Relaxed point defects in BaSnN2 (P212121)

Each is one defect in a periodic cell, named by the atoms that it adds and removes. Nearby atoms may have rearranged, and its site needn't be the most stable one. Unless it was free, the lattice is the bulk crystal's, which may come from another functional.

One interstitial Sn atom (Ba16N32Sn17, charge +4), loosely relaxed in r2SCAN+rVV10:
65
Lattice="6.0893 -6.1071 -7.8191 6.0893 6.1071 -7.8191 6.0893 -6.1071 7.8191" pbc="T T T"
N 10.783 -0.539 -11.947
N 13.761 -2.632 -11.118
Sn 12.158 -1.258 -10.671
Ba 9.262 1.374 -10.705
Sn 13.041 -4.052 -9.728
N 11.22 -2.967 -9.573
Ba 8.877 -1.615 -8.739
N 16.409 -5.537 -8.158
N 10.464 0.669 -8.232
N 10.166 -5.651 -7.992
Sn 11.202 -3.947 -7.673
N 13.309 -3.708 -7.647
N 7.423 2.522 -7.502
N 7.243 -3.715 -7.319
Ba 5.95 -1.377 -6.882
Sn 9.11 1.432 -6.893
Ba 5.867 4.773 -6.878
Sn 15.082 -4.707 -6.831
Ba 12.191 -1.008 -6.843
Sn 8.706 -4.957 -6.657
N 8.243 -0.251 -6.062
N 10.083 -3.385 -6.024
N 14.144 -6.145 -5.705
N 7.902 -6.342 -5.392
Ba 6.241 1.642 -5.131
Sn 9.243 -1.689 -4.993
Sn 15.219 -7.7 -4.837
Ba 5.999 -4.324 -4.811
Sn 9.138 -7.849 -4.699
Ba 12.335 -4.423 -4.524
N 10.996 -0.719 -4.429
N 4.839 -0.542 -4.335
N 10.788 -6.713 -4.171
N 7.874 -2.565 -3.743
N 13.935 -8.575 -3.492
N 13.98 -2.44 -3.537
Ba 9.679 1.213 -3.219
Sn 6.239 -1.395 -3.115
Sn 12.263 -1.415 -2.952
Sn 12.212 -7.532 -2.913
Ba 9.205 -4.781 -2.917
Ba 3.227 1.32 -2.921
N 7.358 0.167 -2.346
N 13.127 -5.93 -1.971
N 11.193 -2.926 -2.028
N 5.204 -2.814 -2.033
N 11.188 -9.004 -1.912
N 7.096 -5.992 -1.768
Sn 6.069 -4.358 -0.982
Sn 12.12 -4.434 -0.956
Ba 2.89 -1.766 -1.034
Ba 8.98 -1.698 -1.019
Sn 12.038 -10.583 -0.903
Ba 9.125 -7.734 -0.81
N 10.477 -5.487 -0.249
N 7.391 -3.55 0.378
Sn 9.107 -4.592 0.989
Ba 5.898 -1.322 1.001
N 9.967 -9.184 1.754
N 10.12 -3.081 1.956
N 8.211 -6.098 2.085
N 3.968 -3.271 2.121
Sn 9.197 -7.688 2.951
Ba 6.4 -4.287 2.982
N 7.002 -5.922 5.877

One interstitial Sn atom (Ba16N32Sn17, charge +2), loosely relaxed in r2SCAN+rVV10:
65
Lattice="6.0893 -6.1071 -7.8191 6.0893 6.1071 -7.8191 6.0893 -6.1071 7.8191" pbc="T T T"
N 10.755 -0.61 -12.11
N 13.855 -2.589 -11.358
Ba 9.356 1.927 -11.003
Sn 12.227 -1.462 -10.857
Ba 9.26 -0.889 -9.83
N 11.217 -2.829 -9.663
Sn 12.197 -4.45 -8.799
N 16.638 -5.483 -8.102
N 10.566 -5.57 -8.044
N 10.617 0.539 -8.021
N 13.572 -3.578 -7.54
N 7.497 2.358 -7.478
Sn 8.792 -2.282 -7.252
N 7.4 -3.86 -7.181
Sn 15.229 -4.639 -6.867
Ba 5.663 -1.402 -6.859
Ba 5.813 4.614 -6.908
Ba 11.935 -1.481 -6.825
Sn 9.147 1.283 -6.816
Sn 9.173 -5.018 -6.668
N 14.202 -6.3 -6.144
N 8.092 -6.578 -6.015
N 8.164 -0.485 -5.989
N 9.877 -3.279 -5.633
Sn 15.169 -7.772 -5.087
Ba 12.361 -4.512 -4.935
Ba 6.315 1.56 -4.864
Sn 9.125 -7.903 -4.841
Ba 6.286 -4.549 -4.811
Sn 9.08 -1.614 -4.471
N 10.714 -6.707 -4.268
N 4.621 -0.515 -4.161
N 10.748 -0.521 -4.111
N 13.751 -8.564 -3.794
N 13.714 -2.358 -3.706
N 7.655 -2.555 -3.383
Sn 12.153 -7.48 -2.983
Ba 9.367 -4.71 -2.852
Sn 5.991 -1.386 -2.867
Ba 3.251 1.565 -2.872
Sn 12.143 -1.342 -2.842
Ba 9.409 1.516 -2.818
N 13.064 -5.669 -2.44
N 7.025 -5.878 -2.196
N 7.051 0.248 -2.157
N 11.296 -8.819 -1.654
N 5.041 -2.802 -1.702
N 11.201 -2.76 -1.697
Ba 8.854 -7.684 -0.989
Sn 6.098 -4.464 -0.99
Sn 12.205 -4.459 -1.017
Sn 12.207 -10.534 -0.915
Ba 2.767 -1.612 -0.899
Ba 8.865 -1.547 -0.921
N 10.537 -5.54 -0.391
N 7.5 -3.599 0.254
Sn 9.163 -4.668 0.879
Ba 5.84 -1.543 1.009
N 8.146 -6.318 1.61
N 10.134 -3.311 2.074
N 10.052 -9.325 2.164
N 3.993 -3.458 2.225
Sn 9.047 -7.61 2.888
Ba 6.338 -4.561 2.898
N 7.103 -5.829 5.766

One interstitial Sn atom (Ba16N32Sn17, charge +3, atomic moments summing to 0.7 μB), loosely relaxed in r2SCAN+rVV10:
65
Lattice="6.0893 -6.1071 -7.8191 6.0893 6.1071 -7.8191 6.0893 -6.1071 7.8191" pbc="T T T"
N 10.773 -0.525 -11.948
N 13.779 -2.61 -11.188
Sn 12.166 -1.284 -10.699
Ba 9.257 1.374 -10.709
Sn 13.114 -4.034 -9.674
N 11.262 -2.98 -9.605
Ba 8.883 -1.621 -8.742
N 10.456 0.656 -8.232
N 16.455 -5.578 -8.136
N 10.152 -5.622 -8.011
Sn 11.204 -3.921 -7.63
N 13.353 -3.692 -7.613
N 7.427 2.521 -7.492
N 7.237 -3.693 -7.353
Ba 5.943 -1.366 -6.888
Sn 9.113 1.431 -6.888
Sn 15.109 -4.704 -6.848
Ba 12.177 -1.002 -6.839
Ba 5.869 4.757 -6.85
Sn 8.694 -4.938 -6.67
N 8.234 -0.245 -6.045
N 10.016 -3.413 -5.931
N 14.154 -6.151 -5.731
N 7.902 -6.33 -5.408
Ba 6.241 1.632 -5.096
Sn 9.208 -1.701 -4.963
Sn 15.217 -7.695 -4.835
Ba 5.999 -4.329 -4.814
Sn 9.141 -7.838 -4.723
Ba 12.339 -4.418 -4.537
N 10.972 -0.727 -4.423
N 4.826 -0.549 -4.319
N 10.807 -6.716 -4.194
N 7.832 -2.569 -3.712
N 13.932 -8.574 -3.491
N 13.975 -2.437 -3.548
Ba 9.689 1.216 -3.226
Sn 6.209 -1.401 -3.071
Sn 12.258 -1.413 -2.964
Sn 12.21 -7.533 -2.908
Ba 9.207 -4.78 -2.931
Ba 3.257 1.323 -2.922
N 7.331 0.143 -2.306
N 13.129 -5.935 -1.962
N 11.203 -2.927 -2.028
N 5.157 -2.84 -2.027
N 11.181 -9.012 -1.922
N 7.083 -5.993 -1.788
Sn 6.062 -4.367 -0.983
Sn 12.126 -4.433 -0.95
Ba 2.879 -1.758 -1.029
Ba 8.978 -1.701 -1.029
Sn 12.042 -10.596 -0.918
Ba 9.119 -7.719 -0.824
N 10.478 -5.477 -0.254
N 7.385 -3.547 0.371
Sn 9.105 -4.587 0.983
Ba 5.896 -1.289 0.96
N 9.999 -9.186 1.768
N 10.117 -3.092 1.972
N 8.21 -6.102 2.067
N 3.993 -3.262 2.096
Sn 9.194 -7.688 2.942
Ba 6.401 -4.302 2.992
N 7.016 -5.916 5.845

One interstitial Sn atom (Ba16N32Sn17, charge +1, atomic moments summing to 0.5 μB), loosely relaxed in r2SCAN+rVV10:
65
Lattice="6.0893 -6.1071 -7.8191 6.0893 6.1071 -7.8191 6.0893 -6.1071 7.8191" pbc="T T T"
N 10.774 -0.612 -12.146
N 13.888 -2.578 -11.362
Ba 9.349 1.921 -11.015
Sn 12.249 -1.457 -10.894
Ba 9.34 -0.874 -9.798
N 11.251 -2.839 -9.723
Sn 12.204 -4.447 -8.81
N 16.614 -5.49 -8.128
N 10.585 -5.563 -8.042
N 10.637 0.553 -7.978
N 13.566 -3.581 -7.534
N 7.506 2.367 -7.466
Sn 8.614 -2.229 -7.335
N 7.375 -3.963 -7.183
Sn 15.227 -4.644 -6.871
Ba 5.635 -1.383 -6.865
Ba 5.839 4.635 -6.895
Ba 11.844 -1.529 -6.822
Sn 9.151 1.292 -6.783
Sn 9.187 -4.985 -6.672
N 14.208 -6.309 -6.148
N 8.156 -6.601 -6.038
N 8.15 -0.414 -5.901
N 9.824 -3.301 -5.579
Sn 15.175 -7.771 -5.077
Ba 12.345 -4.513 -4.938
Sn 9.173 -7.898 -4.833
Ba 6.306 -4.528 -4.812
Ba 6.312 1.558 -4.842
Sn 9.066 -1.631 -4.482
N 10.754 -6.712 -4.237
N 10.756 -0.552 -4.13
N 4.588 -0.517 -4.126
N 13.769 -8.564 -3.778
N 13.709 -2.366 -3.714
N 7.641 -2.548 -3.357
Sn 12.189 -7.477 -2.938
Ba 9.381 -4.701 -2.86
Sn 5.98 -1.384 -2.852
Ba 9.405 1.488 -2.855
Sn 12.14 -1.355 -2.846
Ba 3.242 1.584 -2.848
N 13.087 -5.63 -2.473
N 7.017 -5.867 -2.212
N 7.051 0.245 -2.157
N 11.253 -8.839 -1.682
N 5.034 -2.803 -1.685
N 11.215 -2.753 -1.668
Ba 8.823 -7.689 -0.983
Sn 6.102 -4.464 -0.982
Sn 12.229 -4.456 -1.018
Sn 12.184 -10.536 -0.928
Ba 2.767 -1.595 -0.893
Ba 8.868 -1.55 -0.927
N 10.544 -5.528 -0.407
N 7.512 -3.599 0.247
Sn 9.168 -4.673 0.88
Ba 5.852 -1.543 1.01
N 8.136 -6.336 1.574
N 10.134 -3.319 2.082
N 10.043 -9.337 2.171
N 4.036 -3.451 2.227
Sn 9.032 -7.611 2.875
Ba 6.352 -4.583 2.895
N 7.083 -5.822 5.738

N in place of one Ba atom (Ba15N33Sn16, charge +1), loosely relaxed in r2SCAN+rVV10:
64
Lattice="6.0893 -6.1071 -7.8191 6.0893 6.1071 -7.8191 6.0893 -6.1071 7.8191" pbc="T T T"
N 11.297 0.807 -12.411
N 10.749 -0.391 -12.041
N 13.655 -2.459 -11.658
Sn 12.239 -1.365 -10.687
Ba 9.324 1.691 -10.563
N 11.257 -2.716 -9.489
Sn 12.309 -4.408 -8.775
Ba 8.854 -1.412 -8.764
N 16.681 -5.618 -8.25
N 10.583 0.624 -8.058
N 10.697 -5.445 -8.032
N 7.693 -3.639 -7.903
N 7.559 2.585 -7.706
N 13.843 -3.531 -7.568
Sn 15.287 -4.88 -6.93
Sn 9.181 -4.612 -6.877
Ba 11.969 -1.471 -6.911
Sn 9.134 1.49 -6.875
Ba 5.975 4.748 -6.729
Ba 5.998 -2.048 -6.394
N 14.146 -6.422 -6.254
N 8.299 -6.353 -6.202
N 8.125 -0.232 -6.227
N 10.078 -3.187 -5.689
N 4.631 -4.431 -5.352
Sn 15.054 -7.713 -4.986
Ba 6.27 1.449 -5.027
Sn 9.107 -7.727 -4.911
Ba 12.311 -4.582 -4.884
Sn 9.092 -1.517 -4.925
N 10.666 -6.646 -4.075
N 4.555 -0.614 -4.087
N 10.7 -0.487 -4.147
N 7.555 -2.351 -3.829
N 13.709 -2.547 -3.726
N 13.783 -8.539 -3.637
Ba 8.871 -4.597 -3.346
Ba 9.307 1.595 -2.954
Sn 12.127 -7.498 -2.899
Sn 12.033 -1.481 -2.937
Sn 6.028 -1.403 -2.854
Ba 3.33 1.712 -2.806
N 13.151 -5.821 -2.237
N 7.044 0.314 -2.241
N 7.112 -5.983 -1.86
N 11.075 -2.99 -1.908
N 11.222 -8.972 -1.771
N 5.151 -2.738 -1.569
Sn 12.255 -10.643 -1.103
Ba 8.919 -1.603 -1.108
Sn 12.163 -4.513 -0.971
Ba 9.125 -7.497 -0.906
Sn 6.157 -4.445 -0.889
Ba 2.824 -1.395 -0.936
N 10.798 -5.603 0.146
N 7.595 -3.54 0.298
Sn 9.242 -4.571 1.01
Ba 5.779 -1.499 0.952
N 8.104 -6.189 1.735
N 3.991 -3.31 2.217
N 10.159 -3.174 2.262
Ba 6.276 -4.505 2.957
Sn 8.842 -7.369 3.155
N 7.099 -5.956 5.505

N in place of one Ba atom (Ba15N33Sn16, charge +3), loosely relaxed in r2SCAN+rVV10:
64
Lattice="6.0893 -6.1071 -7.8191 6.0893 6.1071 -7.8191 6.0893 -6.1071 7.8191" pbc="T T T"
N 10.946 0.763 -12.566
N 10.873 -0.328 -12.073
N 13.666 -2.485 -11.704
Sn 12.399 -1.434 -10.569
Ba 9.26 1.71 -10.438
N 11.238 -2.711 -9.512
Sn 12.243 -4.427 -8.808
Ba 8.878 -1.415 -8.751
N 16.718 -5.661 -8.189
N 10.655 -5.431 -8.016
N 10.635 0.608 -7.999
N 7.676 -3.609 -7.913
N 7.628 2.572 -7.807
N 13.795 -3.488 -7.679
Sn 15.18 -4.865 -7.181
Sn 9.137 -4.592 -6.859
Ba 11.971 -1.499 -6.864
Sn 9.152 1.501 -6.87
Ba 6.008 4.626 -6.801
Ba 6.038 -1.925 -6.457
N 8.133 -0.205 -6.209
N 8.219 -6.299 -6.145
N 14.208 -6.252 -6.075
N 10.076 -3.179 -5.698
N 4.71 -4.296 -5.265
Sn 14.902 -7.877 -5.12
Ba 6.269 1.425 -4.991
Sn 9.111 -7.69 -4.933
Sn 9.087 -1.521 -4.926
Ba 12.287 -4.57 -4.82
N 10.654 -6.64 -4.051
N 10.676 -0.513 -4.091
N 4.56 -0.592 -4.041
N 7.544 -2.368 -3.847
N 13.707 -8.595 -3.697
N 13.734 -2.548 -3.72
Ba 8.92 -4.588 -3.362
Ba 9.299 1.611 -2.993
Sn 12.098 -7.528 -2.897
Sn 12.053 -1.498 -2.932
Sn 6.037 -1.423 -2.844
Ba 3.28 1.717 -2.804
N 13.156 -5.886 -2.221
N 7.065 0.281 -2.181
N 7.149 -5.932 -1.879
N 11.107 -3.036 -1.93
N 11.187 -8.996 -1.76
N 5.167 -2.747 -1.544
Ba 8.958 -1.668 -1.195
Sn 12.255 -10.637 -1.1
Sn 12.188 -4.551 -0.978
Ba 9.195 -7.451 -0.888
Ba 2.857 -1.354 -0.939
Sn 6.175 -4.43 -0.845
N 10.856 -5.603 0.209
N 7.633 -3.504 0.351
Ba 5.784 -1.454 0.945
Sn 9.263 -4.6 1.017
N 8.131 -6.204 1.74
N 4.002 -3.259 2.182
N 10.184 -3.172 2.252
Ba 6.221 -4.565 2.937
Sn 8.866 -7.366 3.175
N 7.083 -5.967 5.531

N in place of one Ba atom (Ba15N33Sn16, charge -1), loosely relaxed in r2SCAN+rVV10:
64
Lattice="6.0893 -6.1071 -7.8191 6.0893 6.1071 -7.8191 6.0893 -6.1071 7.8191" pbc="T T T"
N 10.688 -0.665 -11.929
N 13.756 -2.494 -11.499
Ba 9.806 1.622 -11.101
Sn 12.167 -1.406 -10.727
N 11.222 -2.825 -9.545
Ba 8.932 -1.388 -8.91
Sn 12.23 -4.502 -8.842
N 10.612 -5.593 -8.153
N 16.663 -5.536 -8.171
N 10.589 0.573 -8.015
N 7.709 -3.616 -7.862
N 13.643 -3.645 -7.639
N 7.458 2.481 -7.451
Sn 9.163 -4.717 -6.898
Sn 15.28 -4.675 -6.901
Ba 11.938 -1.565 -6.919
Ba 5.942 -1.786 -6.754
Sn 9.142 1.415 -6.816
Ba 5.88 4.896 -6.563
N 8.325 -6.487 -6.268
N 14.302 -6.357 -6.133
N 8.165 -0.303 -6.068
N 10.104 -3.359 -5.64
Ba 6.257 1.526 -4.968
Sn 9.111 -7.78 -4.894
Sn 15.147 -7.776 -4.891
Sn 9.189 -1.651 -4.884
Ba 12.482 -4.596 -4.826
N 6.818 -3.77 -4.196
N 10.801 -0.55 -4.241
N 10.699 -6.666 -4.137
N 4.46 -0.5 -4.116
N 7.122 -2.63 -3.978
N 13.708 -8.6 -3.688
N 13.754 -2.525 -3.674
Ba 9.238 -4.671 -3.114
Ba 9.362 1.503 -2.973
Sn 12.126 -7.51 -2.908
Sn 12.117 -1.473 -2.949
Sn 5.759 -1.285 -2.782
Ba 3.217 1.585 -2.835
N 13.183 -5.812 -2.255
N 7.107 0.17 -2.251
N 7.083 -5.955 -1.966
N 11.135 -2.901 -1.819
N 11.205 -8.939 -1.741
N 5.124 -2.759 -1.538
Sn 12.242 -10.61 -1.05
Sn 12.211 -4.489 -0.972
Ba 2.7 -1.629 -0.971
Ba 8.969 -7.662 -0.937
Sn 6.145 -4.485 -0.881
Ba 8.977 -1.552 -0.92
N 10.672 -5.635 -0.157
N 7.585 -3.567 0.258
Sn 9.203 -4.692 0.95
Ba 5.825 -1.487 1.023
N 8.082 -6.32 1.641
N 10.012 -9.304 2.073
N 4.026 -3.359 2.241
N 10.1 -3.297 2.167
Sn 8.979 -7.685 2.877
Ba 6.338 -4.569 2.904
N 7.05 -5.914 5.568

N in place of one Ba atom (Ba15N33Sn16, charge -3), loosely relaxed in r2SCAN+rVV10:
64
Lattice="6.0893 -6.1071 -7.8191 6.0893 6.1071 -7.8191 6.0893 -6.1071 7.8191" pbc="T T T"
N 10.747 -0.691 -11.954
N 13.737 -2.535 -11.563
Sn 12.159 -1.497 -10.714
N 11.128 -2.889 -9.605
Ba 8.962 -1.312 -8.99
Sn 12.137 -4.543 -8.863
N 10.533 -5.623 -8.122
N 16.614 -5.596 -8.148
N 7.718 -3.601 -8.041
N 10.594 0.54 -7.881
N 13.601 -3.625 -7.766
N 7.414 2.489 -7.48
Sn 9.11 -4.673 -6.956
Sn 15.181 -4.67 -6.975
Ba 11.98 -1.597 -6.922
Sn 9.082 1.431 -6.819
Ba 6.091 -1.872 -6.668
Ba 5.898 4.818 -6.661
N 8.193 -6.303 -6.059
N 14.239 -6.262 -6.033
N 8.146 -0.206 -5.932
N 10.085 -3.299 -5.752
Ba 6.141 1.464 -4.955
Sn 9.101 -7.768 -4.918
Sn 15.154 -7.722 -4.889
Sn 9.228 -1.621 -4.885
Ba 12.429 -4.594 -4.635
N 6.792 -2.97 -4.248
N 10.862 -0.586 -4.206
N 10.689 -6.69 -4.134
N 4.474 -0.557 -3.994
N 13.721 -8.604 -3.72
Ba 4.359 -4.312 -3.684
N 13.853 -2.558 -3.639
Ba 8.709 -4.771 -3.469
N 7.97 -2.352 -3.394
Ba 9.237 1.427 -2.994
Sn 12.101 -7.577 -2.928
Sn 5.994 -1.477 -2.914
Sn 12.168 -1.541 -2.937
Ba 3.13 1.526 -2.827
N 13.086 -5.92 -2.159
N 7.019 0.188 -2.217
N 11.129 -9.092 -1.926
N 11.134 -3.025 -1.922
N 6.999 -6.079 -1.83
N 5.197 -2.766 -1.496
Sn 12.173 -10.657 -1.057
Ba 2.802 -1.728 -1.032
Ba 8.973 -1.721 -1.006
Ba 9.081 -7.628 -0.901
Sn 12.139 -4.557 -0.936
Sn 6.104 -4.51 -0.817
N 10.714 -5.662 0.087
N 7.526 -3.596 0.35
Sn 9.156 -4.688 1.012
Ba 5.873 -1.432 0.997
N 9.948 -9.181 1.808
N 8.039 -6.27 1.768
N 4.009 -3.275 2.114
N 10.082 -3.222 2.115
Sn 9.016 -7.662 2.892
Ba 6.237 -4.558 2.915
N 7.048 -6.028 5.715

N in place of one Ba atom (Ba15N33Sn16, charge -5), relaxed in r2SCAN+rVV10:
64
Lattice="6.0893 -6.1071 -7.8191 6.0893 6.1071 -7.8191 6.0893 -6.1071 7.8191" pbc="T T T"
Ba 12.004 -0.719 -14.008
N 13.616 -2.463 -11.653
N 10.391 -0.786 -11.424
Ba 10.17 1.726 -11.427
Sn 12.137 -1.44 -10.597
N 11.166 -2.859 -9.479
Ba 8.888 -1.288 -8.955
Sn 12.182 -4.477 -8.773
N 10.564 -5.583 -8.193
N 16.594 -5.51 -8.2
N 7.758 -3.65 -8.141
N 10.618 0.569 -7.923
N 13.589 -3.545 -7.64
N 7.473 2.467 -7.586
Sn 9.119 -4.714 -6.996
Sn 15.197 -4.6 -6.96
Ba 12.029 -1.513 -6.905
Sn 9.11 1.429 -6.853
N 8.491 -6.597 -6.455
Ba 6.337 -2.491 -6.114
N 14.268 -6.175 -5.963
N 8.175 -0.219 -6.008
N 10.039 -3.287 -5.784
Ba 6.145 1.49 -5.217
Sn 9.1 -7.802 -4.946
N 6.302 -4.699 -4.873
Sn 9.233 -1.587 -4.881
Sn 15.089 -7.7 -4.83
Ba 12.321 -4.519 -4.641
N 10.644 -6.665 -4.176
N 10.852 -0.544 -4.222
N 4.666 -0.579 -3.991
N 13.633 -8.621 -3.745
N 13.858 -2.492 -3.737
Ba 8.452 -4.761 -3.563
N 7.93 -2.199 -3.444
Sn 12.054 -7.551 -2.968
Sn 12.198 -1.49 -2.993
Ba 9.177 1.458 -3.021
Sn 6.156 -1.387 -2.793
Ba 3.221 1.593 -2.849
N 13.044 -5.894 -2.238
N 11.177 -3.041 -2.101
N 11.089 -9.105 -2.027
N 7.15 0.173 -1.91
N 7.082 -6.162 -1.614
N 5.225 -2.793 -1.602
Sn 12.174 -10.628 -1.142
Ba 2.784 -1.713 -1.055
Sn 12.147 -4.51 -1.006
Ba 9.154 -1.693 -0.969
Ba 9.247 -7.574 -0.757
Sn 6.131 -4.492 -0.836
N 10.724 -5.51 0.105
N 7.512 -3.507 0.334
Sn 9.148 -4.566 1.015
Ba 5.846 -1.379 0.963
N 9.914 -9.034 1.718
N 8.122 -6.139 1.869
N 10.088 -3.107 2.123
N 3.998 -3.344 2.179
Sn 9.111 -7.58 2.905
Ba 6.236 -4.525 2.929
N 7.075 -5.965 5.606

N in place of one Ba atom (Ba15N33Sn16, charge +2, atomic moments summing to 0.7 μB), loosely relaxed in r2SCAN+rVV10:
64
Lattice="6.0893 -6.1071 -7.8191 6.0893 6.1071 -7.8191 6.0893 -6.1071 7.8191" pbc="T T T"
N 11.175 0.755 -12.452
N 10.767 -0.41 -12.032
N 13.661 -2.467 -11.676
Sn 12.29 -1.391 -10.654
Ba 9.29 1.698 -10.516
N 11.245 -2.723 -9.511
Sn 12.277 -4.415 -8.79
Ba 8.873 -1.421 -8.747
N 16.691 -5.634 -8.24
N 10.685 -5.445 -8.008
N 10.599 0.617 -8.038
N 7.674 -3.628 -7.893
N 7.587 2.584 -7.745
N 13.824 -3.504 -7.623
Sn 15.24 -4.865 -7.056
Sn 9.161 -4.598 -6.869
Ba 11.967 -1.476 -6.904
Sn 9.143 1.498 -6.873
Ba 5.993 4.698 -6.765
Ba 6.011 -1.985 -6.421
N 8.26 -6.313 -6.152
N 8.126 -0.214 -6.217
N 14.188 -6.333 -6.14
N 10.076 -3.172 -5.701
N 4.611 -4.453 -5.334
Sn 15.033 -7.764 -4.99
Ba 6.272 1.437 -5.011
Sn 9.114 -7.711 -4.915
Ba 12.294 -4.571 -4.854
Sn 9.091 -1.513 -4.926
N 10.668 -6.646 -4.057
N 4.559 -0.611 -4.078
N 10.693 -0.49 -4.129
N 7.551 -2.357 -3.837
N 13.722 -2.546 -3.729
N 13.766 -8.565 -3.644
Ba 8.887 -4.594 -3.36
Ba 9.3 1.602 -2.985
Sn 12.123 -7.512 -2.892
Sn 12.045 -1.486 -2.94
Sn 6.03 -1.412 -2.853
Ba 3.305 1.697 -2.801
N 13.159 -5.852 -2.217
N 7.058 0.293 -2.206
N 7.113 -5.951 -1.891
N 11.094 -3.017 -1.936
N 11.201 -8.98 -1.763
N 5.152 -2.735 -1.555
Ba 8.952 -1.64 -1.154
Sn 12.257 -10.638 -1.108
Sn 12.172 -4.527 -0.969
Ba 9.138 -7.458 -0.915
Sn 6.158 -4.436 -0.875
Ba 2.839 -1.374 -0.934
N 10.819 -5.599 0.173
N 7.613 -3.524 0.303
Sn 9.246 -4.577 1.013
Ba 5.811 -1.482 0.967
N 8.108 -6.188 1.736
N 4.005 -3.275 2.187
N 10.178 -3.167 2.249
Ba 6.259 -4.521 2.943
Sn 8.854 -7.371 3.15
N 7.092 -5.96 5.521

N in place of one Ba atom (Ba15N33Sn16, charge -2, atomic moments summing to 0.7 μB), loosely relaxed in r2SCAN+rVV10:
64
Lattice="6.0893 -6.1071 -7.8191 6.0893 6.1071 -7.8191 6.0893 -6.1071 7.8191" pbc="T T T"
N 10.712 -0.671 -11.909
N 13.751 -2.512 -11.534
Ba 9.927 1.669 -11.197
Sn 12.183 -1.436 -10.708
N 11.197 -2.862 -9.581
Sn 12.213 -4.518 -8.854
Ba 8.951 -1.362 -8.923
N 16.654 -5.538 -8.153
N 10.602 -5.593 -8.138
N 10.584 0.586 -7.988
N 7.738 -3.62 -7.936
N 13.618 -3.641 -7.664
N 7.441 2.502 -7.46
Sn 9.162 -4.689 -6.89
Sn 15.249 -4.661 -6.915
Ba 11.933 -1.553 -6.901
Sn 9.125 1.432 -6.805
Ba 6.013 -1.839 -6.711
Ba 5.905 4.927 -6.541
N 8.33 -6.458 -6.246
N 14.283 -6.315 -6.088
N 8.182 -0.252 -6.002
N 10.099 -3.323 -5.66
Ba 6.218 1.511 -4.985
Sn 9.122 -7.76 -4.886
Sn 15.16 -7.749 -4.882
Ba 12.441 -4.566 -4.767
Sn 9.15 -1.652 -4.79
N 6.763 -3.834 -4.272
N 10.86 -0.557 -4.281
N 7.027 -2.587 -4.182
N 10.693 -6.648 -4.098
N 4.474 -0.515 -4.05
N 13.721 -8.591 -3.694
N 13.798 -2.531 -3.65
Ba 9.072 -4.638 -3.17
Sn 12.135 -1.49 -2.959
Ba 9.331 1.479 -3.005
Sn 12.137 -7.512 -2.9
Sn 5.856 -1.359 -2.821
Ba 3.188 1.569 -2.824
N 13.182 -5.832 -2.216
N 7.114 0.146 -2.215
N 11.12 -2.954 -1.889
N 11.189 -8.996 -1.823
N 7.081 -6.051 -1.848
N 5.145 -2.78 -1.548
Sn 12.232 -10.622 -1.054
Sn 12.194 -4.497 -0.965
Ba 2.736 -1.647 -0.961
Ba 9.019 -7.66 -0.888
Sn 6.139 -4.501 -0.88
Ba 9.004 -1.571 -0.926
N 10.703 -5.639 -0.063
N 7.583 -3.567 0.247
Sn 9.191 -4.683 0.964
Ba 5.842 -1.467 1.001
N 8.076 -6.283 1.704
N 9.981 -9.248 1.992
N 10.096 -3.253 2.134
N 4.039 -3.313 2.205
Sn 8.998 -7.664 2.894
Ba 6.318 -4.556 2.905
N 7.056 -5.962 5.632

N in place of one Ba atom (Ba15N33Sn16, charge -4, atomic moments summing to 0.7 μB), relaxed in r2SCAN+rVV10:
64
Lattice="6.0893 -6.1071 -7.8191 6.0893 6.1071 -7.8191 6.0893 -6.1071 7.8191" pbc="T T T"
Ba 11.948 -0.904 -14.13
N 13.649 -2.482 -11.651
N 10.456 -0.783 -11.502
Ba 10.201 1.714 -11.462
Sn 12.153 -1.483 -10.615
N 11.166 -2.888 -9.494
Ba 8.937 -1.278 -8.98
Sn 12.175 -4.498 -8.753
N 16.583 -5.535 -8.21
N 7.769 -3.611 -8.151
N 10.566 -5.603 -8.121
N 10.618 0.575 -7.902
N 13.599 -3.549 -7.647
N 7.443 2.512 -7.554
Sn 9.118 -4.657 -6.985
Sn 15.206 -4.611 -6.965
Ba 12.017 -1.525 -6.9
Sn 9.102 1.466 -6.859
N 8.357 -6.43 -6.277
Ba 6.312 -2.301 -6.261
N 14.283 -6.177 -5.951
N 8.182 -0.179 -6.002
N 10.055 -3.25 -5.771
Ba 6.148 1.49 -5.159
N 6.352 -4.703 -5.111
Sn 9.109 -7.769 -4.938
Sn 9.222 -1.567 -4.875
Sn 15.092 -7.715 -4.834
Ba 12.342 -4.525 -4.632
N 10.831 -0.542 -4.157
N 10.649 -6.652 -4.127
N 4.644 -0.571 -4
N 13.631 -8.626 -3.752
N 13.876 -2.509 -3.674
Ba 8.512 -4.743 -3.571
N 7.846 -2.234 -3.523
Sn 12.193 -1.512 -2.953
Ba 9.187 1.479 -2.992
Sn 12.071 -7.55 -2.937
Sn 6.123 -1.381 -2.804
Ba 3.193 1.582 -2.84
N 13.075 -5.889 -2.215
N 11.149 -3.067 -2.079
N 11.107 -9.094 -1.976
N 7.135 0.167 -1.925
N 7.068 -6.135 -1.699
N 5.209 -2.819 -1.636
Sn 12.18 -10.637 -1.1
Sn 12.147 -4.52 -0.98
Ba 2.804 -1.681 -1.001
Ba 9.11 -1.699 -1.012
Ba 9.206 -7.579 -0.781
Sn 6.128 -4.5 -0.839
N 10.742 -5.565 0.123
N 7.533 -3.536 0.314
Sn 9.16 -4.6 1.016
Ba 5.909 -1.404 0.985
N 9.941 -9.081 1.781
N 8.108 -6.167 1.865
N 4.02 -3.27 2.113
N 10.085 -3.132 2.12
Sn 9.094 -7.599 2.922
Ba 6.221 -4.538 2.926
N 7.074 -5.995 5.667
